Relaxed surfaces of Nb5B6 (Cmmm)

Miller indices refer to the conventional cell with roughly a = 3.2 Å, b = 22.9 Å, c = 3.3 Å. A slab's termination, or an adsorbate's site, needn't be the most stable one. Unless it was free, the lattice is the bulk crystal's, which may come from another functional.

A (150) slab (48 B and 40 Nb atoms), relaxed in r2SCAN with the first 34 atoms held:
88
Lattice="6.6108 0 0 0 13.862 0 0 0 25.1561" pbc="T T F"
B 1.653 7.022 10.735
B 4.958 7.022 10.735
Nb 0 2.343 11.334
Nb 3.305 2.343 11.334
Nb 1.653 10.82 11.445
Nb 4.958 10.82 11.445
Nb 0 5.382 11.518
Nb 3.305 5.382 11.518
Nb 1.653 13.806 11.592
Nb 4.958 13.806 11.592
Nb 0 8.421 11.702
Nb 3.305 8.421 11.702
B 1.653 3.742 12.301
B 4.958 3.742 12.301
B 0 12.289 12.46
B 3.305 12.289 12.46
B 1.653 6.914 12.578
B 4.958 6.914 12.578
B 1.653 2.056 13.053
B 4.958 2.056 13.053
B 0 10.543 13.17
B 3.305 10.543 13.17
B 1.653 5.228 13.329
B 4.958 5.228 13.329
Nb 0 0.549 13.928
Nb 3.305 0.549 13.928
Nb 1.653 9.026 14.039
Nb 4.958 9.026 14.039
Nb 0 3.588 14.112
Nb 3.305 3.588 14.112
Nb 1.653 12.012 14.186
Nb 4.958 12.012 14.186
Nb 0 6.627 14.296
Nb 3.305 6.627 14.296
B 4.958 10.53 7.769
B 1.653 5.644 8.07
B 4.958 5.675 8.053
B 3.315 0.31 8.212
B 6.601 0.31 8.212
B 4.958 8.915 8.22
B 1.653 8.772 8.341
Nb 3.316 4.243 8.699
Nb 6.6 4.243 8.699
Nb 4.958 12.625 8.736
Nb 1.653 12.7 8.804
Nb 0.031 7.183 8.928
Nb 3.274 7.183 8.928
Nb 1.653 1.696 8.987
Nb 4.958 1.696 8.999
Nb 0.054 10.169 9.101
Nb 3.252 10.169 9.101
B 1.653 5.534 9.775
B 4.958 5.55 9.766
B 0.003 0.236 9.943
B 3.303 0.236 9.943
B 4.958 8.707 9.97
B 1.653 8.684 10.061
B 1.653 3.843 10.453
B 4.958 3.847 10.455
B 0.002 12.335 10.552
B 3.304 12.335 10.552
B 1.653 1.95 14.864
B 4.958 1.968 14.904
B 0 10.498 15.068
B 3.306 10.498 15.068
B 1.653 5.131 15.178
B 4.958 5.101 15.205
B 1.653 0.248 15.566
B 4.958 0.257 15.573
B 3.306 8.731 15.691
B 6.61 8.731 15.691
B 1.653 3.435 15.857
B 4.958 3.431 15.959
Nb 3.314 12.697 16.543
Nb 6.602 12.697 16.543
Nb 1.653 7.242 16.633
Nb 0.046 1.778 16.662
Nb 3.26 1.778 16.662
Nb 4.958 7.247 16.66
Nb 1.653 10.127 16.804
Nb 4.958 10.132 16.801
Nb 0.036 4.757 16.884
Nb 3.269 4.757 16.884
B 1.653 0.167 17.29
B 4.958 0.227 17.297
B 0 8.638 17.421
B 3.305 8.638 17.421
B 1.653 3.333 17.58

A (021) slab (48 B and 40 Nb atoms), relaxed in r2SCAN:
88
Lattice="3.1539 0 0 0 23.7411 0 0 0 27.4786" pbc="T T F"
Nb 0 0.013 7.597
Nb 0 4.757 7.861
Nb 1.577 16.542 7.896
Nb 0 9.331 8.241
Nb 1.577 21.3 8.216
B 1.577 1.455 8.527
B 0 2.256 8.486
B 1.577 14.068 8.596
B 0 13.197 8.717
B 1.577 18.665 8.845
B 0 6.861 8.855
B 1.577 5.984 9.034
B 0 17.831 9.013
B 0 11.493 9.153
B 1.577 23.374 9.229
B 1.577 10.607 9.429
B 0 22.439 9.516
Nb 1.577 3.465 9.834
Nb 0 15.291 9.838
Nb 1.577 8.125 10.201
Nb 0 19.956 10.181
Nb 0 0.933 10.573
Nb 1.577 12.782 10.62
Nb 0 5.655 10.916
Nb 1.577 17.505 10.925
Nb 0 10.302 11.301
Nb 1.577 22.169 11.293
B 0 3.182 11.628
B 1.577 15.029 11.65
B 1.577 2.258 11.877
B 0 14.112 11.907
B 0 7.818 12.004
B 1.577 19.674 12.002
B 1.577 6.832 12.277
B 0 18.691 12.275
B 1.577 0.528 12.394
B 0 12.378 12.418
B 1.577 11.457 12.681
B 0 23.35 12.669
Nb 1.577 4.348 13.017
Nb 0 16.204 13.024
Nb 1.577 8.99 13.395
Nb 0 20.863 13.391
Nb 0 1.854 13.739
Nb 1.577 13.698 13.739
Nb 0 6.562 14.084
Nb 1.577 18.43 14.088
Nb 0 11.205 14.462
Nb 1.577 23.089 14.455
B 0 4.095 14.797
B 1.577 15.944 14.809
B 1.577 3.174 15.06
B 0 15.024 15.085
B 0 8.72 15.201
B 1.577 20.602 15.204
B 1.577 7.734 15.474
B 0 19.619 15.477
B 1.577 1.441 15.572
B 0 13.294 15.602
B 0 0.523 15.829
B 1.577 12.37 15.851
Nb 1.577 5.25 16.178
Nb 0 17.124 16.186
Nb 1.577 9.897 16.563
Nb 0 21.788 16.553
Nb 0 2.77 16.858
Nb 1.577 14.619 16.906
Nb 0 7.427 17.277
Nb 1.577 19.337 17.297
Nb 1.577 0.261 17.641
Nb 0 12.087 17.644
B 0 4.945 18.05
B 1.577 16.854 17.962
B 0 15.919 18.25
B 1.577 4.059 18.325
B 0 9.568 18.444
B 1.577 21.462 18.465
B 1.577 8.691 18.624
B 0 20.628 18.633
B 1.577 2.355 18.762
B 0 1.484 18.883
B 1.577 13.297 18.993
B 0 14.097 18.952
Nb 1.577 6.221 19.238
Nb 0 17.993 19.263
Nb 1.577 10.795 19.617
Nb 0 22.751 19.582
Nb 1.577 15.539 19.881

A (001) slab (24 B and 20 Nb atoms), relaxed in r2SCAN with the first 22 atoms held:
44
Lattice="3.1539 0 0 -1.577 11.4011 0 0 0 26.3488" pbc="T T F"
Nb 0 0 10.695
Nb 1.577 2.604 10.695
B 1.577 5.185 10.695
B 0 6.216 10.695
Nb 0 8.797 10.695
B 1.577 0.904 12.348
B 0 1.863 12.348
Nb 0 4.431 12.348
Nb 1.577 6.97 12.348
B 1.577 9.538 12.348
B 0 10.497 12.348
Nb 0 0 14.001
Nb 1.577 2.604 14.001
B 1.577 5.185 14.001
B 0 6.216 14.001
Nb 0 8.797 14.001
B 1.577 0.904 15.653
B 0 1.863 15.653
Nb 0 4.431 15.653
Nb 1.577 6.97 15.653
B 1.577 9.538 15.653
B 0 10.497 15.653
Nb 1.577 2.61 7.485
B 1.577 5.284 7.5
B 0 6.117 7.5
Nb 0 8.791 7.485
Nb 0 0 7.552
B 1.577 0.908 9.023
B 0 1.862 9.037
Nb 0 4.398 9.026
Nb 1.577 7.003 9.026
B 1.577 9.539 9.037
B 0 10.493 9.023
Nb 0 0 17.218
B 1.577 5.173 17.276
B 0 6.228 17.276
Nb 1.577 2.621 17.373
Nb 0 8.78 17.373
B 0 1.728 18.815
B 1.577 9.673 18.815
Nb 0 4.542 18.875
Nb 1.577 6.859 18.875
B 1.577 0.87 18.954
B 0 10.531 18.954

A (0 12 1) slab (42 B and 35 Nb atoms), relaxed in r2SCAN with the first 28 atoms held:
77
Lattice="3.1539 0 0 -1.577 22.8758 0 0 0 26.1488" pbc="T T F"
Nb 0 21.308 11.112
B 0 5.964 11.275
Nb 1.577 7.772 11.445
B 0 15.261 11.682
Nb 1.577 17.145 11.722
B 0 19.028 11.762
Nb 0 3.641 11.999
B 1.577 5.45 12.169
Nb 0 12.981 12.332
B 1.577 14.783 12.514
B 1.577 22.372 12.578
Nb 1.577 1.298 12.759
B 0 8.829 12.922
Nb 1.577 10.638 13.092
B 0 18.127 13.329
Nb 1.577 20.01 13.369
B 0 21.894 13.409
Nb 0 6.507 13.647
B 1.577 8.315 13.817
Nb 0 15.847 13.979
B 0 2.361 14.225
B 1.577 17.649 14.161
Nb 1.577 4.163 14.407
B 0 11.695 14.569
Nb 1.577 13.504 14.74
Nb 0 0 15.017
B 0 20.993 14.977
B 1.577 1.883 15.057
Nb 0 4.499 7.46
B 1.577 6.025 7.793
B 1.577 13.81 7.751
Nb 0 15.512 7.886
B 0 0.262 8.125
Nb 1.577 2.05 8.165
B 0 13.267 8.254
B 0 9.669 8.452
Nb 1.577 11.477 8.508
B 0 22.576 8.677
Nb 1.577 20.827 8.782
Nb 0 7.291 8.923
B 1.577 9.117 8.989
B 1.577 16.612 9.318
Nb 0 18.462 9.482
B 0 3.106 9.603
Nb 1.577 4.879 9.826
B 0 12.404 10.037
Nb 1.577 14.283 10.099
B 0 16.15 10.106
Nb 0 0.785 10.372
B 1.577 2.572 10.497
Nb 0 10.125 10.707
B 1.577 11.916 10.849
B 1.577 19.504 10.917
Nb 0 9.37 15.308
B 1.577 11.178 15.479
Nb 0 18.713 15.65
B 0 5.267 15.834
B 1.577 20.523 15.835
Nb 1.577 7.017 16.027
B 0 14.55 16.231
Nb 1.577 16.326 16.345
B 1.577 4.764 16.627
Nb 0 2.896 16.722
B 1.577 1.039 16.819
Nb 0 12.215 16.939
B 1.577 14.053 17.061
Nb 0 21.614 17.254
B 0 0.506 17.351
Nb 1.577 9.788 17.635
B 0 8.049 17.814
B 0 17.374 18.044
Nb 1.577 19.136 17.954
B 1.577 3.943 18.151
Nb 0 5.611 18.202
B 1.577 7.488 18.305
Nb 0 15.117 18.532
B 1.577 16.848 18.61

A (172) slab (48 B and 40 Nb atoms), relaxed in r2SCAN with the first 34 atoms held:
88
Lattice="7.1214 0 0 2.6563 12.4994 0 0 0 25.6459" pbc="T T F"
B 4.82 11.375 10.839
Nb 1.397 2.675 10.941
Nb 6.354 4.642 11.022
B 3.423 10.2 11.113
B 3.561 1.699 11.305
Nb 7.751 7.258 11.396
Nb 5.587 9.224 11.477
B 2.164 0.524 11.58
B 2.794 6.27 11.754
Nb 6.984 11.899 11.877
B 1.397 5.029 11.999
B 9.148 10.775 12.174
Nb 5.725 2.075 12.276
Nb 3.561 4.041 12.358
B 7.751 9.6 12.448
B 0.767 1.099 12.64
Nb 4.958 6.658 12.731
Nb 2.794 8.624 12.812
B 9.148 12.424 12.915
B 7.121 5.67 13.09
Nb 4.19 11.299 13.212
B 5.725 4.429 13.334
B 6.354 10.175 13.509
Nb 2.931 1.475 13.612
Nb 0.767 3.441 13.693
B 4.958 9 13.784
B 5.095 0.499 13.976
Nb 2.164 6.058 14.066
Nb 7.121 8.024 14.148
B 6.354 11.824 14.25
B 4.328 5.07 14.425
Nb 8.518 10.699 14.547
B 2.931 3.829 14.67
B 3.561 9.575 14.844
Nb 9.015 9.076 7.596
B 4.002 8.154 7.899
Nb 5.714 1.209 8.058
B 2.722 7.013 8.131
B 0.624 0.044 8.29
Nb 7.004 3.842 8.369
Nb 4.769 5.899 8.436
B 9.069 11.46 8.489
B 0.715 1.715 8.737
B 1.994 2.95 8.744
Nb 6.205 8.404 8.748
Nb 4.034 10.394 8.839
B 8.361 7.413 8.99
B 6.964 6.236 9.242
Nb 2.777 0.604 9.292
B 7.572 11.944 9.34
Nb 4.199 3.247 9.591
Nb 2.046 5.228 9.64
B 6.206 10.819 9.692
B 6.361 2.294 10
Nb 8.385 9.826 10.131
B 4.961 1.113 10.234
Nb 3.445 7.882 10.152
B 5.591 6.858 10.427
Nb 7.114 -0.001 10.58
B 4.193 5.634 10.665
Nb 7.243 0.884 14.981
Nb 5.092 2.852 14.968
B 2.145 8.405 15.116
B 4.95 12.409 15.319
Nb 6.479 5.477 15.399
Nb 4.326 7.422 15.438
B 3.546 11.225 15.583
Nb 5.719 10.071 15.782
B 1.545 4.47 15.852
B 7.276 3.296 16.13
B 7.906 8.972 16.286
Nb 4.437 0.284 16.366
Nb 2.289 2.267 16.355
B 6.502 7.809 16.5
Nb 3.724 4.885 16.707
Nb 1.545 6.853 16.795
B 9.285 11.772 16.753
B 5.791 3.796 17.04
B 7.893 10.616 16.973
Nb 2.989 9.488 17.103
B 4.476 2.608 17.171
Nb 6.611 1.657 17.57
B 5.059 8.329 17.56
Nb 4.413 12.09 17.555
B 3.726 7.144 17.662
B 6.407 11.063 17.796
Nb 5.853 6.172 17.957
B 5.101 9.988 18.065
